Relaxed structures from a DFT study of an O vacancy holding one H in amorphous In-Ga-Zn oxide (In:Ga:Zn = 2:3:1)

They can include metastable forms and reference structures, such as a clean host or a free molecule. Learned potentials proposed many of the starting structures, and made any amorphous part.

A periodic cell (Ga36HIn24O101Zn12, charge -1), relaxed in r2SCAN:
174
Lattice="13.1329 0 0 0 13.1329 0 0 0 13.1329" pbc="T T T"
O 9.55 3.758 0.297
O 3.829 2.03 0.358
Ga 5.001 9.33 0.359
Ga 9.945 1.914 0.458
In 7.417 3.691 0.589
In 7.48 7.186 0.577
O 12.475 9.169 0.62
Ga 3.9 12.333 0.557
O 0.443 0.084 0.657
O 10.267 11.532 0.65
Ga 12.805 1.712 0.813
Ga 7.051 0.048 0.874
O 11.759 5.361 0.86
O 3.614 5.176 1.005
In 8.261 10.339 1.02
In 12.594 7.25 1.15
O 8.201 1.516 1.215
Zn 2.688 6.851 1.152
O 6.515 8.908 1.386
O 1.99 10.742 1.388
O 4.779 10.955 1.357
O 0.748 3.049 1.48
O 11.163 1.042 1.625
O 9.254 6.697 1.618
Ga 10.022 4.976 1.735
O 3.781 8.424 1.661
O 5.811 3.225 1.927
O 3.302 0.071 2.07
Ga 4.355 1.681 2.093
O 7.451 11.863 2.123
Ga 11.035 12.296 2.134
O 6.16 6.356 2.199
O 0.983 6.262 2.288
O 5.905 0.688 2.491
In 1.29 12.489 2.48
O 8.339 4.246 2.562
Zn 13.047 4.49 2.553
Ga 2.912 9.785 2.642
In 4.592 4.746 2.825
O 9.307 9.82 2.756
O 12.519 11.371 2.78
Zn 5.372 8.019 2.929
Zn 9.858 8.036 2.997
In 7.27 2.249 3.221
O 11.867 8.034 3.219
In 5.615 11.73 3.218
O 3.485 2.843 3.272
O 11.136 4.832 3.29
O 1.446 8.88 3.45
O 9.877 12.44 3.601
In 7.587 5.878 3.716
Ga 12.821 9.715 3.689
O 0.891 0.959 3.814
Ga 1.721 7.052 3.798
O 3.42 6.348 3.878
O 4.161 10.224 3.889
Ga 1.81 2.52 4.014
Ga 8.816 10.905 4.149
O 0.927 4.101 4.251
O 8.921 2.105 4.383
O 5.845 4.916 4.478
Zn 11.818 6.529 4.459
O 8.924 7.249 4.476
O 1.881 11.72 4.453
O 6.983 10.679 4.558
Ga 10.121 0.79 4.677
O 5.77 7.874 4.827
O 11.49 2.093 4.916
O 4.72 12.601 4.946
In 10.235 3.785 4.972
O 6.155 2.376 5.053
O 0.659 6.737 5.274
O 12.653 10.081 5.444
Ga 3.45 11.308 5.405
Ga 1.405 0.064 5.533
O 8.367 4.718 5.53
Ga 5.99 9.518 5.632
In 4.552 1.335 5.687
O 2.473 1.719 5.73
In 4.641 6.201 5.655
O 9.685 10.534 5.741
Ga 6.777 3.829 6.044
Ga 0.968 4.875 5.963
O 11.198 5.538 5.955
Zn 9.388 6.364 6.148
O 10.445 0.129 6.347
In 11.542 11.504 6.368
O 4.365 10.039 6.459
O 13.081 0.21 6.645
O 2.679 4.488 6.611
Ga 11.729 1.724 6.731
Zn 8.835 9.234 6.721
O 0.054 3.413 6.94
O 2.549 12.223 6.934
O 5.761 5.039 7.018
Ga 0.417 7.798 6.995
O 3.502 7.112 7.085
O 10.429 3.326 7.24
H 12.092 8.224 7.16
O 6.967 9.369 7.196
Zn 1.912 2.734 7.386
O 7.449 2.62 7.484
O 9.364 7.657 7.497
Ga 3.54 8.852 7.567
O 1.703 9.092 7.571
O 0.609 6.011 7.682
O 4.747 1.259 7.755
In 11.92 4.766 8
Zn 1.388 10.961 8.026
Ga 8.931 3.38 8.282
In 2.624 5.692 8.414
O 12.561 11.362 8.392
O 11.614 1.307 8.507
Ga 12.994 0.098 8.723
Ga 6.216 1.848 8.694
O 8.401 5.095 8.698
O 1.419 1.342 8.828
In 3.368 0.178 8.944
In 6.332 5.475 8.939
Ga 6.531 8.973 8.934
Ga 9.114 6.772 9.079
O 4.646 8.893 9.085
O 10.996 6.154 9.163
O 2.438 3.736 9.343
O 7.181 7.325 9.434
O 5.889 3.48 9.527
O 4.396 5.753 9.705
O 2.01 11.857 9.725
O 4.692 11.873 9.803
O 7.025 0.644 9.913
O 9.268 2.684 9.965
O 2.014 6.929 10.048
Zn 12.23 10.161 10.024
O 12.514 3.57 10.091
Ga 4.153 3.655 10.127
Ga 11.611 7.704 10.111
O 7.477 10.132 10.059
Ga 1.092 2.707 10.169
O 4.146 1.705 10.456
In 11.182 1.845 10.482
O 9.717 7.859 10.464
O 12.524 0.237 10.578
In 3.847 7.77 10.665
Ga 3.449 10.952 10.847
Ga 8.041 1.742 10.978
Ga 8.894 9.378 11.021
In 6.356 11.754 11.014
O 10.275 10.644 11.116
O 2.585 9.387 11.253
Ga 1.06 6.522 11.505
O 12.337 6.605 11.512
O 13.118 10.909 11.702
O 1.408 1.965 11.795
In 0.989 12.88 11.757
O 9.565 1.02 11.899
O 4.145 4.087 11.9
O 5.07 10.176 11.857
Zn 9.634 12.236 12.004
Ga 4.994 1.73 12.083
O 6.768 2.426 12.126
In 12.147 4.522 12.085
O 1.125 4.779 12.11
O 2.875 12.126 12.219
O 4.737 7.357 12.476
O 11.702 2.485 12.602
O 7.768 11.972 12.56
Ga 4.907 5.527 12.75
O 8.464 8.849 12.73
Zn 11.482 10.399 12.741
O 5.476 0.042 12.845
O 6.764 5.441 12.754
In 1.24 9.681 12.848
O 1.409 7.535 13.023
In 2.349 3.441 13.13

A periodic cell (Ga36HIn24O101Zn12, charge -1), relaxed in HSE06:
174
Lattice="13.1329 0 0 0 13.1329 0 0 0 13.1329" pbc="T T T"
O 9.547 3.747 0.307
O 3.858 2.064 0.359
Ga 4.992 9.34 0.367
Ga 9.935 1.908 0.456
Ga 3.903 12.342 0.547
In 7.424 3.695 0.597
In 7.492 7.188 0.592
O 12.469 9.135 0.583
O 0.437 0.093 0.662
O 10.259 11.52 0.662
Ga 12.793 1.715 0.81
O 11.763 5.378 0.843
Ga 7.042 0.05 0.873
O 3.635 5.185 1.016
In 8.257 10.34 1.031
Zn 2.693 6.852 1.141
O 8.191 1.51 1.212
In 12.607 7.246 1.17
O 0.739 3.055 1.45
O 6.51 8.909 1.371
O 1.968 10.727 1.387
O 4.758 10.963 1.365
O 11.154 1.033 1.613
O 9.27 6.696 1.593
Ga 10.035 4.979 1.724
O 3.782 8.429 1.663
O 5.835 3.236 1.943
O 3.284 0.088 2.04
Ga 4.351 1.683 2.091
O 7.426 11.859 2.108
Ga 11.028 12.295 2.139
O 6.185 6.371 2.212
O 0.989 6.271 2.302
O 5.895 0.691 2.5
In 1.289 12.493 2.472
O 8.358 4.244 2.556
Zn 13.07 4.478 2.56
Ga 2.909 9.79 2.638
In 4.598 4.748 2.83
O 9.275 9.817 2.774
O 12.516 11.368 2.765
Zn 5.39 8.029 2.928
Zn 9.86 8.036 2.98
In 7.255 2.241 3.226
O 3.485 2.859 3.246
O 11.872 8.044 3.219
In 5.615 11.729 3.218
O 11.148 4.82 3.278
O 1.453 8.881 3.463
O 9.876 12.436 3.613
In 7.6 5.846 3.703
Ga 12.83 9.726 3.695
O 0.914 0.963 3.812
Ga 1.735 7.055 3.809
O 3.43 6.349 3.893
O 4.159 10.234 3.879
Ga 1.842 2.514 4.03
Ga 8.823 10.901 4.175
O 0.943 4.084 4.26
O 8.901 2.096 4.377
Zn 11.833 6.517 4.446
O 8.935 7.208 4.437
O 1.884 11.726 4.43
O 5.848 4.931 4.472
O 6.986 10.704 4.573
Ga 10.099 0.788 4.692
O 5.775 7.912 4.835
O 11.458 2.094 4.923
O 4.722 12.592 4.942
In 10.226 3.785 4.959
O 6.131 2.388 5.058
O 0.666 6.721 5.273
O 12.642 10.12 5.434
Ga 3.443 11.306 5.392
Ga 1.411 0.062 5.524
O 8.368 4.701 5.525
In 4.682 6.242 5.643
Ga 5.988 9.549 5.645
In 4.577 1.3 5.722
O 2.506 1.708 5.725
O 9.684 10.542 5.769
O 11.187 5.531 5.938
Ga 6.778 3.828 6.045
Ga 0.973 4.864 5.965
Zn 9.387 6.373 6.125
O 10.449 0.127 6.351
O 4.346 10.027 6.449
In 11.543 11.517 6.379
O 13.089 0.233 6.637
O 2.657 4.462 6.642
Ga 11.731 1.733 6.732
Zn 8.82 9.271 6.778
O 0.036 3.416 6.936
O 2.542 12.215 6.905
O 5.781 5.064 7
Ga 0.428 7.783 6.999
O 3.51 7.095 7.078
H 12.102 8.23 7.127
O 10.422 3.334 7.245
O 6.949 9.413 7.22
Zn 1.897 2.721 7.381
O 7.443 2.624 7.491
O 9.319 7.652 7.485
Ga 3.538 8.833 7.559
O 1.706 9.079 7.57
O 0.607 6.007 7.68
O 4.76 1.223 7.776
In 11.903 4.779 7.966
Zn 1.399 10.963 8.008
Ga 8.929 3.38 8.289
In 2.622 5.68 8.413
O 12.573 11.38 8.382
O 11.619 1.309 8.505
Ga 13.004 0.111 8.714
Ga 6.22 1.846 8.705
O 8.385 5.083 8.727
O 1.436 1.341 8.827
In 6.319 5.469 8.927
Ga 6.516 8.967 8.944
In 3.381 0.185 8.984
O 10.98 6.159 9.12
Ga 9.096 6.765 9.068
O 4.633 8.88 9.085
O 2.433 3.74 9.366
O 7.161 7.315 9.412
O 5.868 3.482 9.509
O 4.39 5.749 9.688
O 2.036 11.851 9.71
O 4.699 11.878 9.83
O 7.03 0.652 9.922
O 9.278 2.667 9.961
O 2.018 6.918 10.048
Zn 12.228 10.168 10.02
O 12.523 3.553 10.112
Ga 4.146 3.667 10.134
Ga 11.599 7.683 10.097
O 7.468 10.11 10.079
Ga 1.095 2.699 10.174
O 4.153 1.713 10.467
In 11.192 1.849 10.477
O 9.702 7.846 10.454
O 12.553 0.261 10.569
In 3.829 7.766 10.66
Ga 3.44 10.955 10.857
Ga 8.053 1.741 10.983
Ga 8.895 9.363 11.033
In 6.356 11.732 11.023
O 10.262 10.638 11.122
O 2.588 9.389 11.269
Ga 1.057 6.514 11.501
O 12.343 6.563 11.461
O 13.118 10.915 11.71
O 1.422 1.961 11.798
In 0.979 12.882 11.776
O 9.571 1.015 11.899
O 4.146 4.104 11.901
O 5.06 10.191 11.876
Zn 9.619 12.227 12.018
Ga 5.011 1.742 12.084
O 6.781 2.44 12.124
In 12.177 4.508 12.095
O 1.139 4.782 12.127
O 2.865 12.135 12.22
O 4.715 7.352 12.459
O 11.697 2.488 12.6
O 7.753 11.972 12.559
O 8.466 8.854 12.746
Zn 11.475 10.392 12.742
Ga 4.911 5.533 12.756
O 6.765 5.451 12.786
In 1.227 9.672 12.845
O 5.474 0.056 12.854
O 1.4 7.527 13.017
In 2.354 3.433 13.123

A periodic cell (Ga36HIn24O101Zn12, charge +1), relaxed in r2SCAN:
174
Lattice="13.1329 0 0 0 13.1329 0 0 0 13.1329" pbc="T T T"
O 3.908 2.006 0.281
O 9.571 3.695 0.304
O 12.647 8.929 0.314
Ga 5.107 9.23 0.392
Ga 9.969 1.857 0.453
In 7.518 7.117 0.532
Ga 3.897 12.17 0.528
O 0.491 0.07 0.646
In 7.439 3.609 0.57
O 10.34 11.477 0.628
Ga 12.826 1.669 0.87
O 11.791 5.25 0.876
Ga 7.102 13.102 0.851
O 3.656 5.13 0.966
In 8.299 10.271 1.004
Zn 2.696 6.807 1.081
O 8.226 1.459 1.187
In 12.369 7.212 1.252
O 2.088 10.653 1.281
O 4.906 10.884 1.305
O 0.812 3.029 1.418
O 6.623 8.841 1.426
O 11.187 0.995 1.648
O 9.357 6.684 1.558
Ga 10.01 4.915 1.742
O 3.825 8.356 1.663
O 5.834 3.186 1.914
Ga 4.388 1.602 2.013
O 3.327 13.127 1.995
O 0.991 6.328 2.089
O 7.524 11.814 2.12
Ga 11.09 12.24 2.121
O 6.176 6.287 2.163
O 5.938 0.629 2.422
In 1.329 12.379 2.428
Zn 13.057 4.49 2.461
O 8.352 4.234 2.567
Ga 2.919 9.699 2.614
O 9.37 9.788 2.724
O 12.563 11.25 2.705
In 4.59 4.701 2.801
Zn 5.414 7.955 2.9
Zn 9.8 7.988 3.047
In 7.233 2.211 3.217
O 3.532 2.741 3.214
O 11.835 8.017 3.233
In 5.636 11.705 3.183
O 11.137 4.817 3.294
O 1.434 8.86 3.441
O 9.929 12.387 3.563
O 0.86 0.894 3.7
In 7.538 5.835 3.719
Ga 1.673 7.023 3.706
Ga 1.817 2.424 3.82
O 3.359 6.286 3.817
Ga 12.838 9.677 3.769
O 4.126 10.262 3.844
O 0.961 3.988 4.075
Ga 8.808 10.883 4.082
O 8.903 2.069 4.329
O 5.773 4.93 4.502
Zn 11.834 6.475 4.51
O 8.806 7.268 4.504
O 6.986 10.674 4.516
O 1.838 11.72 4.461
Ga 10.102 0.758 4.574
O 5.71 7.887 4.797
O 11.451 2.064 4.936
In 10.163 3.757 4.912
O 4.696 12.655 4.86
O 6.127 2.401 5.042
O 0.59 6.513 5.081
Ga 3.453 11.352 5.342
Ga 1.346 0.113 5.472
O 8.294 4.693 5.517
O 12.649 10.055 5.509
In 4.488 1.378 5.609
In 4.547 6.252 5.617
Ga 6.003 9.521 5.593
O 2.4 1.798 5.66
Ga 1.139 4.871 5.674
O 9.699 10.491 5.657
O 11.064 5.502 5.959
Ga 6.67 3.877 6.056
Zn 9.263 6.319 6.152
O 10.306 0.062 6.29
In 11.497 11.474 6.345
O 4.421 10.146 6.429
O 2.794 4.685 6.514
O 13.014 0.248 6.58
Zn 8.909 9.121 6.58
Ga 11.442 1.533 6.718
O 2.565 12.354 6.881
O 0.296 3.926 7.036
O 5.674 5.12 7.06
O 3.492 7.284 7.063
O 7.057 9.291 7.096
O 10.349 3.237 7.183
Zn 1.954 2.841 7.33
H 0.075 7.189 7.38
O 7.397 2.652 7.459
O 9.502 7.626 7.484
Ga 3.681 8.997 7.631
O 4.703 1.383 7.696
In 11.756 4.713 7.859
Zn 1.381 11.178 7.944
O 1.933 9.38 8.021
Ga 8.876 3.368 8.279
O 12.559 11.492 8.327
In 2.95 5.73 8.369
O 11.623 1.373 8.497
Ga 0.699 8.093 8.473
O 8.367 5.098 8.641
Ga 13.047 0.217 8.666
O 1.414 1.479 8.741
Ga 6.202 1.872 8.662
In 3.384 0.247 8.842
Ga 6.694 9.004 8.857
In 6.306 5.542 8.982
Ga 9.103 6.764 9.042
O 4.856 9.005 9.058
O 10.952 5.962 9.22
O 2.543 3.785 9.257
O 7.279 7.35 9.433
O 5.825 3.539 9.485
O 1.602 6.806 9.595
O 12.58 8.762 9.665
O 1.957 12.081 9.699
O 4.439 6.146 9.804
O 4.691 11.896 9.761
O 6.996 0.654 9.857
O 9.268 2.662 9.942
O 7.592 10.153 10.029
Ga 1.113 2.818 10.122
O 12.503 3.552 10.103
Zn 12.216 10.687 10.092
Ga 4.144 3.466 10.165
Ga 11.551 7.377 10.252
O 4.184 1.611 10.448
O 9.791 7.86 10.421
O 12.522 0.194 10.526
In 11.19 1.827 10.497
Ga 3.335 11.056 10.667
In 4.158 8.065 10.805
Ga 8.06 1.681 10.94
O 2.56 9.43 10.885
Ga 8.988 9.392 11.013
In 6.329 11.637 11.018
O 10.41 10.624 11.104
Ga 1.175 6.449 11.354
O 12.439 6.535 11.615
O 1.494 1.98 11.695
In 1.034 12.963 11.74
O 4.1 4.179 11.816
O 5.061 9.987 11.817
O 0.083 10.977 11.782
O 9.59 0.974 11.871
O 1.214 4.703 11.933
Zn 9.681 12.187 12.003
Ga 5.068 1.557 12.057
O 6.78 2.349 12.094
In 12.247 4.43 12.118
O 2.887 12.063 12.175
O 5.042 7.367 12.549
O 7.81 11.887 12.524
O 11.745 2.413 12.619
O 2.012 7.512 12.566
O 6.826 5.349 12.72
Ga 4.968 5.513 12.726
O 8.51 8.81 12.683
In 1.392 9.585 12.67
Zn 11.648 10.413 12.85
O 5.51 13.028 12.801
In 2.423 3.425 13.081

A periodic cell (Ga36HIn24O101Zn12, charge +1), relaxed in HSE06:
174
Lattice="13.1329 0 0 0 13.1329 0 0 0 13.1329" pbc="T T T"
O 3.934 2.03 0.281
O 9.567 3.687 0.307
O 12.617 8.928 0.309
Ga 9.962 1.852 0.446
Ga 5.089 9.224 0.395
In 7.531 7.118 0.543
Ga 3.905 12.189 0.524
In 7.446 3.615 0.572
O 10.329 11.47 0.631
O 0.492 0.077 0.651
Ga 7.096 13.105 0.844
Ga 12.815 1.668 0.861
O 11.796 5.284 0.859
O 3.667 5.13 0.978
In 8.291 10.269 1.006
Zn 2.705 6.804 1.081
O 8.218 1.452 1.175
In 12.425 7.216 1.256
O 2.051 10.645 1.303
O 4.872 10.879 1.307
O 0.789 3.042 1.378
O 6.617 8.836 1.399
O 9.347 6.673 1.543
O 11.179 0.984 1.633
Ga 10.026 4.919 1.721
O 3.825 8.358 1.679
O 5.857 3.198 1.924
O 3.315 0.009 1.977
Ga 4.385 1.605 2.011
O 1.001 6.324 2.126
O 7.49 11.805 2.092
Ga 11.077 12.238 2.122
O 6.184 6.295 2.165
O 5.93 0.633 2.428
In 1.326 12.39 2.432
Zn 13.077 4.478 2.466
O 8.374 4.222 2.559
Ga 2.918 9.705 2.615
O 9.34 9.788 2.732
O 12.554 11.264 2.714
In 4.595 4.701 2.807
Zn 5.431 7.958 2.903
Zn 9.806 7.988 3.015
In 7.216 2.203 3.219
O 3.532 2.762 3.184
O 11.841 8.021 3.217
In 5.634 11.705 3.176
O 11.147 4.793 3.271
O 1.441 8.86 3.457
O 9.912 12.387 3.565
O 0.894 0.903 3.713
In 7.55 5.8 3.687
Ga 1.688 7.028 3.73
O 3.365 6.279 3.848
Ga 12.845 9.684 3.765
O 4.126 10.28 3.838
Ga 1.857 2.423 3.86
O 0.982 3.977 4.088
Ga 8.816 10.876 4.103
O 8.879 2.055 4.323
O 8.798 7.237 4.443
O 5.78 4.946 4.492
Zn 11.851 6.463 4.478
O 6.99 10.698 4.52
O 1.841 11.729 4.457
Ga 10.076 0.751 4.586
O 5.706 7.922 4.805
O 11.415 2.061 4.936
In 10.146 3.751 4.88
O 4.703 12.65 4.858
O 6.103 2.414 5.042
O 0.593 6.504 5.088
Ga 3.452 11.356 5.335
Ga 1.359 0.115 5.48
O 8.297 4.681 5.5
O 12.636 10.073 5.496
In 4.583 6.28 5.614
Ga 6.003 9.551 5.598
In 4.52 1.343 5.653
O 2.44 1.792 5.671
Ga 1.147 4.867 5.681
O 9.708 10.507 5.679
O 11.041 5.503 5.912
Ga 6.677 3.88 6.048
Zn 9.254 6.344 6.1
O 10.316 0.058 6.293
O 4.406 10.141 6.42
In 11.512 11.486 6.35
O 13.019 0.262 6.576
O 2.772 4.674 6.558
Zn 8.906 9.176 6.646
Ga 11.436 1.54 6.718
O 2.568 12.353 6.876
O 0.273 3.925 7.024
O 5.694 5.135 7.039
O 3.507 7.271 7.065
O 7.048 9.35 7.109
O 10.348 3.247 7.178
Zn 1.944 2.848 7.338
H 0.131 7.128 7.401
O 7.397 2.664 7.461
O 9.461 7.622 7.463
Ga 3.676 8.988 7.618
O 4.724 1.339 7.719
In 11.735 4.748 7.784
Zn 1.398 11.177 7.95
O 1.935 9.37 8.026
Ga 8.881 3.37 8.281
O 12.572 11.507 8.325
In 2.946 5.731 8.38
O 11.62 1.376 8.494
Ga 0.716 8.078 8.489
Ga 13.047 0.232 8.66
O 1.428 1.472 8.742
Ga 6.213 1.879 8.668
O 8.354 5.086 8.668
In 3.401 0.238 8.874
Ga 6.685 9.006 8.855
In 6.299 5.535 8.963
Ga 9.085 6.757 9.021
O 4.847 9.013 9.049
O 10.942 5.965 9.158
O 2.535 3.79 9.28
O 7.261 7.346 9.4
O 5.798 3.545 9.461
O 1.641 6.826 9.626
O 12.557 8.742 9.632
O 1.984 12.068 9.701
O 4.447 6.153 9.782
O 4.696 11.893 9.803
O 7.01 0.676 9.854
O 9.282 2.656 9.937
O 7.591 10.133 10.037
Ga 1.118 2.795 10.13
O 12.523 3.529 10.148
Zn 12.216 10.667 10.079
Ga 4.136 3.467 10.174
Ga 11.536 7.35 10.222
O 9.78 7.842 10.403
O 12.551 0.226 10.521
O 4.194 1.616 10.459
In 11.2 1.838 10.495
Ga 3.331 11.046 10.69
In 4.172 8.064 10.781
Ga 8.075 1.686 10.939
O 2.579 9.415 10.942
Ga 8.991 9.372 11.015
In 6.33 11.599 11.032
O 10.401 10.616 11.096
Ga 1.164 6.454 11.368
O 12.43 6.496 11.559
O 1.516 1.971 11.702
O 4.103 4.189 11.817
O 5.078 9.973 11.822
O 0.075 10.976 11.774
In 1.029 12.959 11.752
O 9.598 0.971 11.864
O 1.229 4.72 11.97
Zn 9.667 12.18 12.005
Ga 5.088 1.567 12.059
O 6.795 2.363 12.09
In 12.282 4.416 12.139
O 2.873 12.054 12.191
O 4.969 7.36 12.542
O 7.798 11.886 12.515
O 11.734 2.415 12.623
O 1.893 7.522 12.638
O 6.821 5.364 12.746
Ga 4.966 5.513 12.738
O 8.517 8.812 12.691
In 1.365 9.595 12.693
Zn 11.624 10.402 12.832
O 5.509 13.038 12.809
In 2.43 3.418 13.08

A periodic cell (Ga36HIn24O101Zn12, charge +1), relaxed in r2SCAN:
174
Lattice="13.1329 0 0 0 13.1329 0 0 0 13.1329" pbc="T T T"
O 3.897 2.053 0.248
O 9.564 3.717 0.309
Ga 9.962 1.877 0.444
Ga 5.093 9.24 0.414
In 7.493 7.129 0.532
O 12.611 8.989 0.479
Ga 3.884 12.178 0.491
O 0.47 0.077 0.614
In 7.43 3.613 0.566
O 10.335 11.486 0.61
Ga 12.824 1.689 0.846
Ga 7.084 13.116 0.826
O 11.764 5.292 0.896
O 3.664 5.132 0.997
In 8.289 10.278 0.971
O 8.215 1.473 1.17
Zn 2.693 6.792 1.207
In 12.325 7.24 1.349
O 2.071 10.643 1.293
O 4.894 10.907 1.286
O 6.625 8.868 1.429
O 0.813 3.025 1.455
O 11.184 1.01 1.623
O 9.303 6.697 1.641
O 3.843 8.37 1.706
Ga 9.993 4.931 1.76
O 3.302 0.023 1.937
O 5.825 3.194 1.909
Ga 4.373 1.627 1.977
O 7.519 11.827 2.091
Ga 11.087 12.254 2.099
O 6.188 6.307 2.177
O 0.95 6.35 2.175
O 5.921 0.642 2.382
In 1.316 12.398 2.401
Zn 13.033 4.511 2.465
O 8.338 4.239 2.579
Ga 2.907 9.705 2.635
O 9.347 9.789 2.69
O 12.553 11.282 2.721
In 4.601 4.706 2.822
Zn 5.43 7.977 2.908
Zn 9.783 8.016 3.109
In 7.227 2.218 3.204
O 3.526 2.747 3.209
In 5.625 11.732 3.158
O 11.122 4.833 3.31
O 11.814 8.042 3.335
O 1.43 8.879 3.487
O 9.908 12.401 3.53
O 0.84 0.922 3.667
In 7.559 5.872 3.728
Ga 1.788 2.458 3.772
O 3.333 6.293 3.838
Ga 1.645 7.045 3.791
Ga 12.844 9.722 3.801
O 4.125 10.296 3.842
Ga 8.784 10.908 4.03
O 0.947 4.023 4.083
O 8.886 2.059 4.33
O 1.839 11.763 4.424
O 5.781 4.966 4.504
O 6.966 10.704 4.483
Ga 10.083 0.747 4.567
Zn 11.836 6.497 4.597
O 8.788 7.337 4.61
O 5.693 7.914 4.797
O 4.688 12.695 4.836
O 11.44 2.039 4.92
In 10.17 3.737 4.901
O 6.11 2.424 5.015
O 0.589 6.55 5.199
Ga 3.445 11.398 5.32
Ga 1.316 0.152 5.432
O 8.296 4.682 5.491
O 12.731 10.158 5.537
In 4.458 1.421 5.573
O 2.378 1.83 5.637
In 4.54 6.275 5.63
Ga 5.967 9.564 5.565
O 9.696 10.422 5.568
Ga 1.129 4.87 5.698
Ga 6.66 3.888 6.038
O 11.082 5.449 5.99
Zn 9.277 6.224 6.215
O 10.284 0.041 6.284
Zn 8.85 8.929 6.289
O 4.402 10.194 6.42
In 11.41 11.421 6.359
O 2.787 4.724 6.543
O 13.02 0.293 6.577
Ga 11.44 1.503 6.703
O 2.528 12.365 6.848
O 0.301 3.902 7.046
O 5.689 5.139 7.042
O 7.079 9.302 7.013
O 3.509 7.33 7.072
O 10.308 3.199 7.164
Zn 1.98 2.86 7.33
O 7.355 2.658 7.452
O 9.459 7.614 7.457
Ga 3.692 9.042 7.637
O 4.661 1.404 7.672
Zn 1.277 11.152 7.766
In 11.747 4.597 7.916
O 1.963 9.423 8.12
Ga 8.842 3.356 8.266
O 12.518 11.538 8.295
In 2.878 5.816 8.386
O 11.634 1.412 8.488
Ga 13.047 0.236 8.646
O 8.362 5.097 8.631
O 1.418 1.489 8.739
Ga 6.149 1.891 8.659
In 3.341 0.247 8.797
Ga 6.769 9.023 8.771
In 6.302 5.557 8.96
Ga 9.112 6.768 9.027
O 4.931 9.055 9.014
O 10.959 5.974 9.146
O 2.509 3.832 9.261
O 12.438 8.856 9.314
O 7.28 7.368 9.43
O 5.796 3.563 9.482
O 1.532 6.801 9.648
Ga 1.155 8.659 9.603
O 4.672 11.924 9.743
O 1.92 12.069 9.664
O 6.965 0.671 9.846
O 4.444 6.191 9.773
O 9.255 2.663 9.929
O 7.596 10.165 10.005
Zn 12.1 10.719 10.041
Ga 1.098 2.828 10.104
O 12.489 3.568 10.076
Ga 11.605 7.423 10.102
Ga 4.112 3.507 10.16
O 4.158 1.642 10.422
O 9.827 7.882 10.368
O 12.495 0.188 10.51
In 11.18 1.833 10.494
Ga 3.306 11.076 10.608
In 4.377 8.093 10.783
O 2.62 9.376 10.763
Ga 8.042 1.689 10.927
Ga 8.983 9.374 10.983
In 6.322 11.644 10.98
O 10.381 10.639 11.105
H 0.532 8.4 11.202
Ga 1.1 6.565 11.485
O 12.325 6.536 11.56
O 1.458 2.004 11.69
O 0.074 10.939 11.736
In 1.008 12.946 11.713
O 4.042 4.251 11.798
O 5.044 9.982 11.814
O 9.578 0.991 11.864
Ga 5.049 1.572 12.026
O 1.143 4.796 12.044
Zn 9.663 12.205 12.006
O 6.765 2.355 12.084
In 12.182 4.483 12.102
O 2.837 11.981 12.164
O 7.785 11.905 12.5
O 11.735 2.45 12.606
O 5.115 7.384 12.58
O 6.81 5.345 12.728
O 2.103 7.531 12.694
O 8.492 8.803 12.656
In 1.349 9.547 12.72
Ga 4.95 5.526 12.752
Zn 11.63 10.395 12.82
O 5.476 13.037 12.762
In 2.39 3.465 13.069
